Relaxed crystal structures

ZrTaC2 (R-3m), relaxed in r2SCAN:
{"group": "R-3m", "cell": {"a": 3.23, "c": 15.916}, "sites": [["Zr", "3a", 0, 0, 0], ["Ta", "3b", 0, 0, 0.5], ["C", "6c", 0, 0, 0.2452]]}

Ta4Al3 (P6/mmm), relaxed in r2SCAN:
{"group": "P6/mmm", "cell": {"a": 5.107, "c": 5.117}, "sites": [["Ta", "2c", "1/3", "2/3", 0], ["Ta", "2e", 0, 0, 0.2405], ["Al", "3g", 0.5, 0, 0.5]]}

ZrTa2C2 (Immm), relaxed in r2SCAN:
{"group": "Immm", "cell": {"a": 3.236, "b": 4.338, "c": 9.936}, "sites": [["Zr", "2a", 0, 0, 0], ["Ta", "4i", 0, 0, 0.3154], ["C", "4j", 0.5, 0, 0.1694]]}

Ta3GaC2 (P63/mmc), relaxed in r2SCAN:
{"group": "P6_3/mmc", "cell": {"a": 3.095, "c": 18.95}, "sites": [["Ta", "2a", 0, 0, 0], ["Ta", "4f", "1/3", "2/3", 0.1356], ["Ga", "2b", 0, 0, 0.25], ["C", "4f", "1/3", "2/3", 0.5689]]}

Ta5Ga2C3 (R-3m), relaxed in r2SCAN:
{"group": "R-3m", "cell": {"a": 3.099, "c": 48.791}, "sites": [["Ta", "3a", 0, 0, 0], ["Ta", "6c", 0, 0, 0.192], ["Ta", "6c", 0, 0, 0.2807], ["Ga", "6c", 0, 0, 0.097], ["C", "3b", 0, 0, 0.5], ["C", "6c", 0, 0, 0.3601]]}
